Relaxed structures: Cs3Li3As2

In Cs3Li3As2, every As atom was replaced by P, Sb or Bi. Each began in the structure of Cs3Li3As2, and the atoms and the lattice relaxed within its symmetry.

Cs3Li3As2 (R-3m), relaxed in LDA (our DFT code):
{"group": "R-3m", "cell": {"a": 6.268, "c": 21.754}, "sites": [["As", "6c", 0, 0, 0.2414], ["Cs", "3a", 0, 0, 0], ["Cs", "6c", 0, 0, 0.4015], ["Li", "9d", 0, 0.5, 0.5]]}

Cs3Li3As2 (R-3m), relaxed in r2SCAN+D3(BJ)-ATM (our DFT code):
{"group": "R-3m", "cell": {"a": 6.469, "c": 22.101}, "sites": [["As", "6c", 0, 0, 0.2393], ["Cs", "3a", 0, 0, 0], ["Cs", "6c", 0, 0, 0.402], ["Li", "9d", 0, 0.5, 0.5]]}

Cs3Li3As2 (R-3m), relaxed in SCAN+rVV10 (VASP):
{"group": "R-3m", "cell": {"a": 6.469, "c": 22.06}, "sites": [["As", "6c", 0, 0, 0.2392], ["Cs", "3a", 0, 0, 0], ["Cs", "6c", 0, 0, 0.4018], ["Li", "9d", 0, 0.5, 0.5]]}

Cs3Li3As2 (R-3m), relaxed in WC (SIESTA):
{"group": "R-3m", "cell": {"a": 6.358, "c": 22.351}, "sites": [["As", "6c", 0, 0, 0.2433], ["Cs", "3a", 0, 0, 0], ["Cs", "6c", 0, 0, 0.4018], ["Li", "9d", 0, 0.5, 0.5]]}

Cs3Li3P2 (R-3m), relaxed in PBEsol (VASP):
{"group": "R-3m", "cell": {"a": 6.303, "c": 21.441}, "sites": [["Cs", "3a", 0, 0, 0], ["Cs", "6c", 0, 0, 0.4012], ["Li", "9d", 0, 0.5, 0.5], ["P", "6c", 0, 0, 0.2391]]}

Cs3Li3P2 (R-3m), relaxed in LDA (our DFT code):
{"group": "R-3m", "cell": {"a": 6.174, "c": 21.119}, "sites": [["Cs", "3a", 0, 0, 0], ["Cs", "6c", 0, 0, 0.4012], ["Li", "9d", 0, 0.5, 0.5], ["P", "6c", 0, 0, 0.2395]]}

Cs3Li3P2 (R-3m), relaxed in r2SCAN+D3(BJ)-ATM (our DFT code):
{"group": "R-3m", "cell": {"a": 6.374, "c": 21.442}, "sites": [["Cs", "3a", 0, 0, 0], ["Cs", "6c", 0, 0, 0.4016], ["Li", "9d", 0, 0.5, 0.5], ["P", "6c", 0, 0, 0.2373]]}

Cs3Li3P2 (R-3m), relaxed in SCAN+rVV10 (VASP):
{"group": "R-3m", "cell": {"a": 6.372, "c": 21.423}, "sites": [["Cs", "3a", 0, 0, 0], ["Cs", "6c", 0, 0, 0.4017], ["Li", "9d", 0, 0.5, 0.5], ["P", "6c", 0, 0, 0.2373]]}

Cs3Li3P2 (R-3m), relaxed in WC (SIESTA):
{"group": "R-3m", "cell": {"a": 6.25, "c": 21.684}, "sites": [["Cs", "3a", 0, 0, 0], ["Cs", "6c", 0, 0, 0.4013], ["Li", "9d", 0, 0.5, 0.5], ["P", "6c", 0, 0, 0.2414]]}

Cs3Li3Sb2 (R-3m), relaxed in PBEsol (VASP):
{"group": "R-3m", "cell": {"a": 6.662, "c": 23.816}, "sites": [["Cs", "3a", 0, 0, 0], ["Cs", "6c", 0, 0, 0.4031], ["Li", "9d", 0, 0.5, 0.5], ["Sb", "6c", 0, 0, 0.2451]]}

Cs3Li3Sb2 (R-3m), relaxed in r2SCAN (our DFT code):
{"group": "R-3m", "cell": {"a": 6.792, "c": 24.063}, "sites": [["Cs", "3a", 0, 0, 0], ["Cs", "6c", 0, 0, 0.4026], ["Li", "9d", 0, 0.5, 0.5], ["Sb", "6c", 0, 0, 0.2429]]}

Cs3Li3Sb2 (R-3m), relaxed in LDA (our DFT code):
{"group": "R-3m", "cell": {"a": 6.521, "c": 23.419}, "sites": [["Cs", "3a", 0, 0, 0], ["Cs", "6c", 0, 0, 0.4027], ["Li", "9d", 0, 0.5, 0.5], ["Sb", "6c", 0, 0, 0.2453]]}

Cs3Li3Sb2 (R-3m), relaxed in r2SCAN+D3(BJ)-ATM (our DFT code):
{"group": "R-3m", "cell": {"a": 6.733, "c": 23.87}, "sites": [["Cs", "3a", 0, 0, 0], ["Cs", "6c", 0, 0, 0.4031], ["Li", "9d", 0, 0.5, 0.5], ["Sb", "6c", 0, 0, 0.2434]]}

Cs3Li3Sb2 (R-3m), relaxed in SCAN+rVV10 (VASP):
{"group": "R-3m", "cell": {"a": 6.73, "c": 23.824}, "sites": [["Cs", "3a", 0, 0, 0], ["Cs", "6c", 0, 0, 0.4031], ["Li", "9d", 0, 0.5, 0.5], ["Sb", "6c", 0, 0, 0.2436]]}

Cs3Li3Sb2 (R-3m), relaxed in WC (SIESTA):
{"group": "R-3m", "cell": {"a": 6.63, "c": 23.949}, "sites": [["Cs", "3a", 0, 0, 0], ["Cs", "6c", 0, 0, 0.4032], ["Li", "9d", 0, 0.5, 0.5], ["Sb", "6c", 0, 0, 0.247]]}

Cs3Li3Bi2 (R-3m), relaxed in PBEsol (VASP):
{"group": "R-3m", "cell": {"a": 6.751, "c": 24.186}, "sites": [["Bi", "6c", 0, 0, 0.2468], ["Cs", "3a", 0, 0, 0], ["Cs", "6c", 0, 0, 0.404], ["Li", "9d", 0, 0.5, 0.5]]}

Cs3Li3Bi2 (R-3m), relaxed in r2SCAN (our DFT code):
{"group": "R-3m", "cell": {"a": 6.885, "c": 24.472}, "sites": [["Bi", "6c", 0, 0, 0.2446], ["Cs", "3a", 0, 0, 0], ["Cs", "6c", 0, 0, 0.4033], ["Li", "9d", 0, 0.5, 0.5]]}

Cs3Li3Bi2 (R-3m), relaxed in LDA (our DFT code):
{"group": "R-3m", "cell": {"a": 6.612, "c": 23.797}, "sites": [["Bi", "6c", 0, 0, 0.2471], ["Cs", "3a", 0, 0, 0], ["Cs", "6c", 0, 0, 0.4036], ["Li", "9d", 0, 0.5, 0.5]]}

Cs3Li3Bi2 (R-3m), relaxed in r2SCAN+D3(BJ)-ATM (our DFT code):
{"group": "R-3m", "cell": {"a": 6.823, "c": 24.265}, "sites": [["Bi", "6c", 0, 0, 0.2451], ["Cs", "3a", 0, 0, 0], ["Cs", "6c", 0, 0, 0.4038], ["Li", "9d", 0, 0.5, 0.5]]}

Cs3Li3Bi2 (R-3m), relaxed in SCAN+rVV10 (VASP):
{"group": "R-3m", "cell": {"a": 6.801, "c": 24.216}, "sites": [["Bi", "6c", 0, 0, 0.2454], ["Cs", "3a", 0, 0, 0], ["Cs", "6c", 0, 0, 0.4033], ["Li", "9d", 0, 0.5, 0.5]]}

Cs3Li3Bi2 (R-3m), relaxed in WC (SIESTA):
{"group": "R-3m", "cell": {"a": 6.73, "c": 24.311}, "sites": [["Bi", "6c", 0, 0, 0.2488], ["Cs", "3a", 0, 0, 0], ["Cs", "6c", 0, 0, 0.4043], ["Li", "9d", 0, 0.5, 0.5]]}

Cs3Li3P2 (R-3m), held on the lattice of Cs3Li3As2, relaxed in HSE06 (our DFT code):
{"group": "R-3m", "cell": {"a": 6.53, "c": 22.263}, "sites": [["Cs", "3a", 0, 0, 0], ["Cs", "6c", 0, 0, 0.4003], ["Li", "9d", 0, 0.5, 0.5], ["P", "6c", 0, 0, 0.2352]]}

Cs3Li3P2 (R-3m), held on the lattice of Cs3Li3As2, relaxed in PBEsol (VASP):
{"group": "R-3m", "cell": {"a": 6.405, "c": 22.131}, "sites": [["Cs", "3a", 0, 0, 0], ["Cs", "6c", 0, 0, 0.3998], ["Li", "9d", 0, 0.5, 0.5], ["P", "6c", 0, 0, 0.2377]]}

Cs3Li3P2 (R-3m), held on the lattice of Cs3Li3As2, relaxed in r2SCAN (our DFT code):
{"group": "R-3m", "cell": {"a": 6.528, "c": 22.252}, "sites": [["Cs", "3a", 0, 0, 0], ["Cs", "6c", 0, 0, 0.4], ["Li", "9d", 0, 0.5, 0.5], ["P", "6c", 0, 0, 0.2354]]}

Cs3Li3P2 (R-3m), held on the lattice of Cs3Li3As2, relaxed in LDA (our DFT code):
{"group": "R-3m", "cell": {"a": 6.267, "c": 21.755}, "sites": [["Cs", "3a", 0, 0, 0], ["Cs", "6c", 0, 0, 0.3995], ["Li", "9d", 0, 0.5, 0.5], ["P", "6c", 0, 0, 0.2382]]}

Cs3Li3P2 (R-3m), held on the lattice of Cs3Li3As2, relaxed in r2SCAN+D3(BJ)-ATM (our DFT code):
{"group": "R-3m", "cell": {"a": 6.469, "c": 22.101}, "sites": [["Cs", "3a", 0, 0, 0], ["Cs", "6c", 0, 0, 0.4003], ["Li", "9d", 0, 0.5, 0.5], ["P", "6c", 0, 0, 0.236]]}

Cs3Li3P2 (R-3m), held on the lattice of Cs3Li3As2, relaxed in SCAN+rVV10 (VASP):
{"group": "R-3m", "cell": {"a": 6.47, "c": 22.055}, "sites": [["Cs", "3a", 0, 0, 0], ["Cs", "6c", 0, 0, 0.4001], ["Li", "9d", 0, 0.5, 0.5], ["P", "6c", 0, 0, 0.2358]]}

Cs3Li3P2 (R-3m), held on the lattice of Cs3Li3As2, relaxed in WC (SIESTA):
{"group": "R-3m", "cell": {"a": 6.357, "c": 22.354}, "sites": [["Cs", "3a", 0, 0, 0], ["Cs", "6c", 0, 0, 0.3998], ["Li", "9d", 0, 0.5, 0.5], ["P", "6c", 0, 0, 0.2402]]}
